Relaxed point defects in BaBSi5O2N7 (P1)

Each is one defect in a periodic cell, named by the atoms that it adds and removes. Nearby atoms may have rearranged, and its site needn't be the most stable one. Unless it was free, the lattice is the bulk crystal's, which may come from another functional.

One interstitial Cl atom (B6Ba6ClN42O12Si30, charge -1), loosely relaxed in r2SCAN:
97
Lattice="9.5595 0.0619 -0.0019 4.7402 -7.1331 -6.0467 2.4614 11.2875 -6.2695" pbc="T T T"
Cl 9.623 4.341 -11.991
O 13.793 2.801 -10.77
O 8.627 2.492 -10.509
Si 11.38 0.512 -10.25
N 13.076 5.237 -9.726
N 8.282 5.237 -9.622
Si 9.04 3.695 -9.502
Si 13.868 3.744 -9.435
O 8.571 7.716 -9.198
O 13.406 7.746 -9.162
Si 9.014 -0.533 -9.076
Si 13.801 -0.465 -9.054
O 6.299 1.509 -9.086
N 10.677 4.086 -9.052
Si 6.684 5.656 -9.078
Si 11.458 5.658 -9.129
O 11.062 1.509 -9.028
N 5.904 4.088 -8.98
Si 11.408 2.822 -8.164
Si 4.277 8.925 -8.201
Si 9.051 8.911 -8.247
Si 8.968 -3.371 -8.056
Si 13.769 -3.297 -8.084
Si 6.659 2.78 -8.15
N 13.101 3.025 -8.063
N 10.657 -3.116 -7.985
N 8.325 3.064 -7.998
N 5.863 -3.002 -7.917
N 8.968 0.239 -7.581
N 11.413 6.32 -7.576
N 13.759 0.25 -7.532
N 6.575 6.35 -7.544
Si 11.485 7.928 -7.06
Si 4.272 1.774 -6.977
Si 9.046 1.824 -6.991
Si 6.67 7.947 -7.017
Si 6.562 -4.314 -6.929
Si 11.42 -4.281 -6.908
N 5.877 2.405 -6.669
N 10.651 2.493 -6.672
N 3.521 8.524 -6.722
N 8.32 8.559 -6.728
N 8.213 -3.776 -6.579
N 13.027 -3.678 -6.584
Ba 7.49 11.266 -6.311
Ba 6.832 -0.862 -6.201
Ba 11.601 -0.868 -6.204
Ba 4.449 5.181 -6.225
Ba 9.234 5.231 -6.245
N 10.574 8.145 -5.608
N 5.779 8.204 -5.554
N 3.364 1.993 -5.524
N 8.123 1.98 -5.539
N 5.714 -4.154 -5.433
N 10.509 -4.138 -5.448
B 9.087 8.497 -5.368
B 6.63 2.369 -5.316
B 11.395 2.39 -5.328
B 4.222 8.452 -5.323
B 4.224 -3.759 -5.207
B 8.98 -3.761 -5.213
O 8.92 -2.277 -4.703
O 6.521 3.79 -4.704
O 4.117 -2.313 -4.644
O 11.273 3.79 -4.641
N 10.665 1.261 -4.487
N 3.53 7.265 -4.475
N 5.904 1.301 -4.352
N 8.336 7.477 -4.403
N 3.496 -4.802 -4.211
Si 9.007 1.516 -4.168
Si 1.871 7.585 -4.224
Si 6.582 -4.658 -4.054
N 8.294 -4.683 -4.142
Si 4.212 1.477 -4.142
Si 11.36 -4.595 -4.041
N 5.872 6.196 -3.643
N 10.637 6.237 -3.637
N 3.433 0.062 -3.524
N 8.254 0.082 -3.542
Si 6.657 4.707 -3.36
Si 4.231 -1.436 -3.266
Si 9.034 -1.433 -3.308
Si 1.865 4.691 -3.33
O 8.665 2.657 -3.078
Si 6.663 0.519 -2.977
Si 11.355 0.564 -3.023
O 3.888 2.529 -2.975
N 3.485 5.06 -2.858
N 8.245 5.137 -2.866
N 5.851 -1.02 -2.775
N 10.632 -1.015 -2.811
N 3.512 -2.194 -1.889
N 8.283 -2.19 -1.921
N 1.421 1.477 -1.766
N 6.702 1.301 -1.499
Ba 9.162 0.211 -0.157

One interstitial Cl atom (B6Ba6ClN42O12Si30, charge +1), loosely relaxed in r2SCAN:
97
Lattice="9.5595 0.0619 -0.0019 4.7402 -7.1331 -6.0467 2.4614 11.2875 -6.2695" pbc="T T T"
Ba 11.945 4.163 -12.258
Ba 15.886 4.027 -12.115
O 8.843 2.733 -10.778
O 13.716 2.822 -10.789
Si 6.601 0.466 -10.258
Si 11.374 0.495 -10.257
N 8.264 5.194 -9.705
N 13.051 5.225 -9.726
Si 9.036 3.686 -9.465
Si 13.823 3.73 -9.417
O 8.593 7.673 -9.178
O 13.367 7.722 -9.174
Si 9.022 -0.518 -9.051
Si 13.801 -0.477 -9.054
O 6.21 1.522 -9.103
O 10.999 1.518 -9.069
N 10.667 4.071 -9.058
Si 6.675 5.636 -9.099
Si 11.435 5.642 -9.128
N 5.886 4.067 -9.012
Si 11.391 2.789 -8.162
Si 4.264 8.884 -8.22
Si 9.041 8.902 -8.246
Si 8.972 -3.376 -8.094
Si 13.735 -3.33 -8.091
Si 6.621 2.757 -8.149
N 8.308 2.965 -8.066
N 13.08 2.994 -8.058
N 5.87 -3.164 -8.024
N 10.663 -3.188 -8.028
N 6.604 6.312 -7.562
N 11.36 6.311 -7.586
N 8.961 0.184 -7.523
N 13.74 0.219 -7.524
Si 11.47 7.905 -7.065
Si 4.257 1.747 -6.969
Si 9.041 1.78 -6.98
Si 6.679 7.913 -7.042
Si 11.406 -4.338 -6.908
Si 6.6 -4.228 -6.881
N 5.87 2.377 -6.662
N 10.645 2.436 -6.669
N 3.519 8.476 -6.734
N 8.306 8.562 -6.73
N 8.227 -3.732 -6.589
N 13.003 -3.686 -6.588
Ba 11.579 -0.911 -6.227
Ba 6.797 -0.85 -6.164
Ba 4.43 5.204 -6.212
Ba 9.195 5.196 -6.221
N 5.787 8.157 -5.584
N 10.574 8.182 -5.602
N 10.493 -4.145 -5.453
N 3.358 1.984 -5.515
N 8.13 2.003 -5.528
N 5.714 -4.147 -5.441
B 4.26 8.47 -5.365
B 9.056 8.488 -5.372
B 6.623 2.381 -5.303
B 11.404 2.419 -5.322
B 4.195 -3.777 -5.22
B 8.982 -3.757 -5.216
O 4.103 -2.351 -4.657
O 8.887 -2.327 -4.662
O 6.521 3.804 -4.737
O 11.29 3.83 -4.722
N 10.668 1.357 -4.361
N 3.549 7.417 -4.395
N 8.333 7.473 -4.398
N 5.904 1.332 -4.304
N 3.477 -4.824 -4.222
N 8.263 -4.795 -4.23
Si 6.564 -4.67 -4.056
Si 4.21 1.479 -4.135
Si 8.971 1.504 -4.147
Si 11.34 -4.611 -4.049
N 3.448 0.026 -3.556
N 8.227 0.057 -3.561
N 5.873 6.189 -3.622
N 10.651 6.232 -3.628
Si 1.883 4.68 -3.379
Si 6.657 4.691 -3.375
Si 4.236 -1.479 -3.284
Si 9.009 -1.445 -3.295
Si 11.396 0.479 -3.082
O 3.79 2.495 -2.952
O 8.602 2.557 -2.986
Si 6.642 0.493 -2.939
N 3.496 5.054 -2.909
N 8.265 5.101 -2.907
N 5.844 -1.058 -2.807
N 10.626 -1.035 -2.831
N 3.499 -2.224 -1.905
N 8.274 -2.195 -1.906
N 1.692 1.304 -1.568
N 6.626 1.194 -1.405
Cl 1.915 0.172 -0.283

One interstitial Cl atom (B6Ba6ClN42O12Si30, atomic moments summing to 0.8 μB), loosely relaxed in r2SCAN:
97
Lattice="9.5595 0.0619 -0.0019 4.7402 -7.1331 -6.0467 2.4614 11.2875 -6.2695" pbc="T T T"
Ba 12.144 4.187 -12.269
Ba 16.192 4.175 -12.235
O 13.8 2.827 -10.778
O 8.723 2.596 -10.603
Si 6.619 0.469 -10.262
Si 11.386 0.514 -10.25
N 8.28 5.207 -9.699
N 13.079 5.242 -9.713
Si 9.035 3.685 -9.456
Si 13.865 3.748 -9.421
O 8.61 7.686 -9.173
O 13.384 7.747 -9.162
Si 9.027 -0.515 -9.059
Si 13.809 -0.455 -9.05
O 6.286 1.527 -9.087
N 10.681 4.075 -9.081
Si 6.698 5.656 -9.084
Si 11.452 5.651 -9.131
O 11.041 1.512 -9.036
N 5.91 4.091 -8.985
Si 11.409 2.813 -8.166
Si 4.282 8.916 -8.2
Si 9.058 8.915 -8.24
Si 8.978 -3.365 -8.071
Si 13.754 -3.29 -8.083
Si 6.648 2.781 -8.136
N 13.1 3.018 -8.062
N 10.668 -3.143 -8
N 5.865 -3.037 -7.954
N 8.32 3.043 -8
N 11.382 6.316 -7.584
N 8.974 0.23 -7.55
N 13.76 0.247 -7.524
N 6.626 6.332 -7.542
Si 11.487 7.918 -7.061
Si 4.27 1.772 -6.968
Si 9.052 1.817 -6.974
Si 6.69 7.939 -7.026
Si 11.427 -4.3 -6.905
Si 6.577 -4.24 -6.898
N 5.876 2.402 -6.657
N 10.656 2.488 -6.669
N 3.53 8.493 -6.722
N 8.325 8.577 -6.721
N 8.225 -3.757 -6.584
N 13.022 -3.662 -6.581
Ba 11.599 -0.877 -6.219
Ba 6.824 -0.839 -6.176
Ba 4.454 5.213 -6.22
Ba 9.224 5.23 -6.208
N 5.79 8.188 -5.566
N 10.588 8.171 -5.603
N 3.366 1.995 -5.515
N 8.128 1.999 -5.528
N 5.723 -4.132 -5.429
N 10.511 -4.14 -5.447
B 9.089 8.51 -5.367
B 6.63 2.384 -5.302
B 11.406 2.416 -5.321
B 4.247 8.464 -5.333
B 8.988 -3.761 -5.215
B 4.218 -3.749 -5.207
O 4.122 -2.312 -4.652
O 8.906 -2.304 -4.676
O 6.526 3.805 -4.715
O 11.285 3.815 -4.663
N 10.666 1.308 -4.44
N 3.547 7.332 -4.435
N 8.346 7.495 -4.394
N 5.911 1.323 -4.322
N 3.497 -4.796 -4.206
N 8.288 -4.758 -4.203
Si 8.991 1.519 -4.155
Si 6.585 -4.661 -4.057
Si 4.218 1.486 -4.131
Si 11.36 -4.589 -4.035
N 8.249 0.075 -3.552
N 5.879 6.202 -3.631
N 10.65 6.249 -3.632
N 3.444 0.057 -3.522
Si 6.662 4.71 -3.364
Si 4.241 -1.449 -3.266
Si 9.03 -1.434 -3.298
Si 1.882 4.704 -3.346
Si 11.374 0.525 -3.06
Si 6.664 0.511 -2.951
O 3.85 2.525 -2.963
O 8.654 2.629 -3.036
N 3.497 5.07 -2.87
N 8.257 5.137 -2.887
N 5.857 -1.034 -2.787
N 10.637 -1.018 -2.817
N 3.52 -2.23 -1.91
N 8.29 -2.184 -1.907
N 1.442 1.512 -1.778
N 6.694 1.256 -1.448
Cl 2.254 0.111 -0.141
